Relaxed crystal structures

GdDy3Ni4 (Pm), relaxed in r2SCAN:
{"group": "Pm", "cell": {"a": 5.406, "b": 4.143, "c": 7.05, "beta": 90.24}, "sites": [["Gd", "1a", 0, 0, 0], ["Dy", "1a", 0.2346, 0, 0.4998], ["Dy", "1b", 0.5003, 0.5, 0.1397], ["Dy", "1b", 0.7346, 0.5, 0.6376], ["Ni", "1a", 0.4913, 0, 0.854], ["Ni", "1a", 0.7414, 0, 0.3583], ["Ni", "1b", 0.2481, 0.5, 0.7802], ["Ni", "1b", 0.9896, 0.5, 0.2867]]}

BaSr3Ni4 (P3m1), relaxed in r2SCAN:
{"group": "P3m1", "cell": {"a": 4.108, "c": 16.227}, "sites": [["Ba", "1b", "1/3", "2/3", 0.105], ["Sr", "1b", "1/3", "2/3", 0.3574], ["Sr", "1c", "2/3", "1/3", 0.6017], ["Sr", "1c", "2/3", "1/3", 0.8463], ["Ni", "1a", 0, 0, 0.2345], ["Ni", "1c", "2/3", "1/3", 0.2346], ["Ni", "1a", 0, 0, 0.7241], ["Ni", "1b", "1/3", "2/3", 0.7241]]}

CaLa3Ni4 (P3m1), relaxed in r2SCAN:
{"group": "P3m1", "cell": {"a": 4.048, "c": 14.663}, "sites": [["Ca", "1b", "1/3", "2/3", 0.1214], ["La", "1b", "1/3", "2/3", 0.3747], ["La", "1c", "2/3", "1/3", 0.6216], ["La", "1c", "2/3", "1/3", 0.8776], ["Ni", "1a", 0, 0, 0.253], ["Ni", "1c", "2/3", "1/3", 0.2523], ["Ni", "1a", 0, 0, 0.7509], ["Ni", "1b", "1/3", "2/3", 0.7511]]}

La3NdNi4 (P3m1), relaxed in r2SCAN:
{"group": "P3m1", "cell": {"a": 4.062, "c": 14.414}, "sites": [["Nd", "1b", "1/3", "2/3", 0.124], ["La", "1b", "1/3", "2/3", 0.3795], ["La", "1c", "2/3", "1/3", 0.6287], ["La", "1c", "2/3", "1/3", 0.8881], ["Ni", "1a", 0, 0, 0.2507], ["Ni", "1c", "2/3", "1/3", 0.2497], ["Ni", "1a", 0, 0, 0.7578], ["Ni", "1b", "1/3", "2/3", 0.7576]]}

La3DyNi4 (P3m1), relaxed in r2SCAN:
{"group": "P3m1", "cell": {"a": 4.044, "c": 14.21}, "sites": [["Dy", "1b", "1/3", "2/3", 0.124], ["La", "1b", "1/3", "2/3", 0.3748], ["La", "1c", "2/3", "1/3", 0.6283], ["La", "1c", "2/3", "1/3", 0.8933], ["Ni", "1a", 0, 0, 0.241], ["Ni", "1c", "2/3", "1/3", 0.2384], ["Ni", "1a", 0, 0, 0.7598], ["Ni", "1b", "1/3", "2/3", 0.7593]]}

La3ThNi4 (P3m1), relaxed in r2SCAN:
{"group": "P3m1", "cell": {"a": 4.094, "c": 14.098}, "sites": [["Th", "1b", "1/3", "2/3", 0.124], ["La", "1b", "1/3", "2/3", 0.3752], ["La", "1c", "2/3", "1/3", 0.6323], ["La", "1c", "2/3", "1/3", 0.8948], ["Ni", "1a", 0, 0, 0.2383], ["Ni", "1c", "2/3", "1/3", 0.2369], ["Ni", "1a", 0, 0, 0.7615], ["Ni", "1b", "1/3", "2/3", 0.7609]]}

La3SmNi4 (P3m1), relaxed in r2SCAN:
{"group": "P3m1", "cell": {"a": 4.054, "c": 14.329}, "sites": [["Sm", "1b", "1/3", "2/3", 0.124], ["La", "1b", "1/3", "2/3", 0.3779], ["La", "1c", "2/3", "1/3", 0.6282], ["La", "1c", "2/3", "1/3", 0.8899], ["Ni", "1a", 0, 0, 0.2471], ["Ni", "1c", "2/3", "1/3", 0.2454], ["Ni", "1a", 0, 0, 0.7584], ["Ni", "1b", "1/3", "2/3", 0.7579]]}

La3GdNi4 (P3m1), relaxed in r2SCAN:
{"group": "P3m1", "cell": {"a": 4.04, "c": 14.325}, "sites": [["Gd", "1b", "1/3", "2/3", 0.124], ["La", "1b", "1/3", "2/3", 0.3779], ["La", "1c", "2/3", "1/3", 0.6346], ["La", "1c", "2/3", "1/3", 0.8994], ["Ni", "1a", 0, 0, 0.2471], ["Ni", "1c", "2/3", "1/3", 0.2455], ["Ni", "1a", 0, 0, 0.7643], ["Ni", "1b", "1/3", "2/3", 0.7647]]}

La3SmNi4 (P3m1), relaxed in r2SCAN:
{"group": "P3m1", "cell": {"a": 4.054, "c": 28.695}, "sites": [["Sm", "1b", "1/3", "2/3", 0], ["Sm", "1c", "2/3", "1/3", 0.2456], ["La", "1b", "1/3", "2/3", 0.1272], ["La", "1c", "2/3", "1/3", 0.3725], ["La", "1b", "1/3", "2/3", 0.4971], ["La", "1b", "1/3", "2/3", 0.6277], ["La", "1c", "2/3", "1/3", 0.7516], ["La", "1c", "2/3", "1/3", 0.8825], ["Ni", "1a", 0, 0, 0.0614], ["Ni", "1c", "2/3", "1/3", 0.0602], ["Ni", "1a", 0, 0, 0.3069], ["Ni", "1b", "1/3", "2/3", 0.3062], ["Ni", "1a", 0, 0, 0.5623], ["Ni", "1c", "2/3", "1/3", 0.5621], ["Ni", "1a", 0, 0, 0.8166], ["Ni", "1b", "1/3", "2/3", 0.8166]]}

La3SmNi4 (Pmm2), relaxed in r2SCAN:
{"group": "Pmm2", "cell": {"a": 3.809, "b": 4.344, "c": 10.753}, "sites": [["La", "1a", 0, 0, 0], ["La", "1b", 0, 0.5, 0.2729], ["La", "1c", 0.5, 0, 0.5148], ["Sm", "1d", 0.5, 0.5, 0.78], ["Ni", "1a", 0, 0, 0.7191], ["Ni", "1b", 0, 0.5, 0.5797], ["Ni", "1c", 0.5, 0, 0.2103], ["Ni", "1d", 0.5, 0.5, 0.0642]]}

La3SmNi4 (Pm), relaxed in r2SCAN:
{"group": "Pm", "cell": {"a": 5.443, "b": 4.434, "c": 7.329, "beta": 89.24}, "sites": [["Sm", "1a", 0, 0, 0], ["La", "1a", 0.2547, 0, 0.5005], ["La", "1b", 0.4949, 0.5, 0.1351], ["La", "1b", 0.7521, 0.5, 0.6443], ["Ni", "1a", 0.4954, 0, 0.8602], ["Ni", "1a", 0.7686, 0, 0.3529], ["Ni", "1b", 0.2448, 0.5, 0.7878], ["Ni", "1b", 0.9865, 0.5, 0.2736]]}
